Relaxed structures: Fm-3m SrS(100) on I-4m2 KGa3(112)

4 cells of SrS(100) on 1 of KGa3(112), with [01-1] along [11-1]; the film is strained by +2.6% and +0.2% in the plane and −0.2% along its normal. The learned potential PET-MAD placed the film on the substrate, for up to three pairs of terminations. DFT then relaxed up to 6 Å on each side of the interface, with the rest of the substrate held and the rest of the film rigid, and the same atoms of each slab alone.

The interface (54 Ga, 18 K, 24 S and 24 Sr atoms), relaxed in r2SCAN+rVV10:
120
Lattice="8.5341 0 0 0 8.7393 0 0 0 53.76" pbc="T T F"
Ga 2.956 5.056 7.117
K 3.104 1.651 7.646
Ga 1.631 7.281 7.687
Ga 0.594 4.917 8.202
K 5.923 4.332 8.567
Ga 3.983 7.158 8.574
Ga 5.933 8.63 8.921
Ga 8.096 7.513 9.072
K 0.111 2.156 9.909
Ga 2.682 5.317 9.877
Ga 1.935 7.783 10.359
Ga 0.244 5.705 10.673
Ga 5.174 1.273 10.819
Ga 3.613 3.447 11.334
Ga 2.808 0.905 11.813
K 5.412 6.442 11.776
Ga 6.074 2.987 12.327
K 8.119 0 12.664
Ga 8.119 4.37 12.664
Ga 1.614 3.032 13.012
Ga 4.866 0.9 13.556
K 2.297 6.554 13.591
Ga 4.153 3.47 13.98
Ga 2.481 1.338 14.467
Ga 7.459 5.708 14.615
Ga 5.787 7.84 15.101
K 7.644 2.185 15.491
Ga 5.075 5.269 15.526
Ga 8.327 7.401 16.07
Ga 1.822 0 16.418
K 1.822 4.37 16.418
Ga 3.852 7.401 16.765
K 4.534 2.185 17.345
Ga 7.103 5.269 17.309
Ga 6.391 7.84 17.734
Ga 4.719 5.708 18.22
Ga 1.163 1.338 18.368
Ga 8.025 3.47 18.855
K 1.347 6.554 19.244
Ga 7.312 0.9 19.279
Ga 2.03 3.032 19.823
K 4.059 0 20.171
Ga 4.059 4.37 20.171
Ga 6.089 3.032 20.519
Ga 0.806 0.9 21.062
K 6.771 6.554 21.098
Ga 0.094 3.47 21.487
Ga 6.956 1.338 21.974
Ga 3.4 5.708 22.122
Ga 1.728 7.84 22.608
K 3.585 2.185 22.997
Ga 1.016 5.269 23.033
Ga 4.267 7.401 23.577
K 6.349 4.327 23.927
Ga 6.354 8.694 23.925
Ga 8.365 7.301 24.3
Ga 3.08 5.252 24.785
K 0.465 2.009 24.868
Ga 2.272 7.783 25.23
Ga 0.673 5.455 25.734
Ga 5.646 1.346 25.866
Ga 4.03 3.394 26.149
Ga 3.191 0.968 26.618
K 5.959 6.55 26.698
Ga 6.413 3.115 27.544
Ga 8.524 4.271 27.802
Ga 1.935 2.799 28.052
Ga 5.18 0.637 28.329
K 8.396 0.227 28.497
K 2.897 6.218 28.579
Ga 4.262 3.126 28.785
Ga 2.945 0.795 29.568
Sr 1.516 3.616 31.591
Sr 5.872 3.644 31.626
S 7.94 1.399 31.655
S 3.651 5.816 31.664
S 7.941 5.853 31.678
Sr 5.784 7.993 31.679
S 3.67 1.444 31.853
Sr 1.495 7.952 31.909
S 1.536 3.619 34.648
Sr 3.677 1.446 34.744
Sr 7.933 1.445 34.667
S 5.814 3.619 34.659
Sr 3.684 5.782 34.669
Sr 7.932 5.791 34.681
S 5.803 7.988 34.676
S 1.544 7.987 34.766
S 3.675 1.433 37.689
S 7.942 1.433 37.689
Sr 1.541 3.618 37.689
Sr 5.808 3.618 37.689
S 3.675 5.803 37.689
S 7.942 5.803 37.689
Sr 1.541 7.987 37.689
Sr 5.808 7.987 37.689
Sr 3.675 1.433 40.694
Sr 7.942 1.433 40.694
S 1.541 3.618 40.694
S 5.808 3.618 40.694
Sr 3.675 5.803 40.694
Sr 7.942 5.803 40.694
S 1.541 7.987 40.694
S 5.808 7.987 40.694
S 3.677 1.437 43.688
S 7.944 1.437 43.688
Sr 1.547 3.622 43.702
Sr 5.814 3.622 43.702
S 3.677 5.806 43.688
S 7.944 5.806 43.688
Sr 1.547 7.992 43.702
Sr 5.814 7.992 43.702
Sr 3.679 1.435 46.627
Sr 7.946 1.435 46.627
Sr 3.679 5.804 46.627
Sr 7.946 5.804 46.627
S 1.545 3.62 46.674
S 5.812 3.62 46.674
S 1.545 7.99 46.674
S 5.812 7.99 46.674

The strained slab of Fm-3m SrS(100) alone (24 S and 24 Sr atoms), relaxed in r2SCAN+rVV10:
48
Lattice="8.5341 0 0 0 8.7393 0 0 0 28" pbc="T T F"
S 3.711 1.431 6.515
S 7.979 1.431 6.514
S 3.712 5.801 6.513
S 7.978 5.8 6.516
Sr 1.579 3.613 6.563
Sr 5.847 3.615 6.561
Sr 1.577 7.983 6.565
Sr 5.843 7.984 6.563
Sr 3.709 1.43 9.49
Sr 7.975 1.43 9.489
S 1.573 3.616 9.506
S 5.842 3.616 9.505
Sr 3.708 5.799 9.489
Sr 7.976 5.8 9.489
S 1.573 7.985 9.507
S 5.841 7.985 9.507
S 3.707 1.429 12.501
S 7.974 1.429 12.501
Sr 1.574 3.613 12.501
Sr 5.841 3.613 12.501
S 3.707 5.798 12.501
S 7.974 5.798 12.501
Sr 1.574 7.983 12.501
Sr 5.841 7.983 12.501
Sr 3.707 1.429 15.506
Sr 7.974 1.429 15.506
S 1.574 3.613 15.506
S 5.841 3.613 15.506
Sr 3.707 5.798 15.506
Sr 7.974 5.798 15.506
S 1.574 7.983 15.506
S 5.841 7.983 15.506
S 3.71 1.432 18.5
S 7.977 1.432 18.5
Sr 1.579 3.618 18.515
Sr 5.847 3.618 18.515
S 3.71 5.802 18.5
S 7.977 5.802 18.5
Sr 1.579 7.987 18.515
Sr 5.847 7.987 18.515
Sr 3.711 1.43 21.44
Sr 7.978 1.43 21.44
Sr 3.711 5.8 21.44
Sr 7.978 5.8 21.44
S 1.577 3.616 21.487
S 5.845 3.616 21.487
S 1.577 7.986 21.487
S 5.845 7.986 21.487
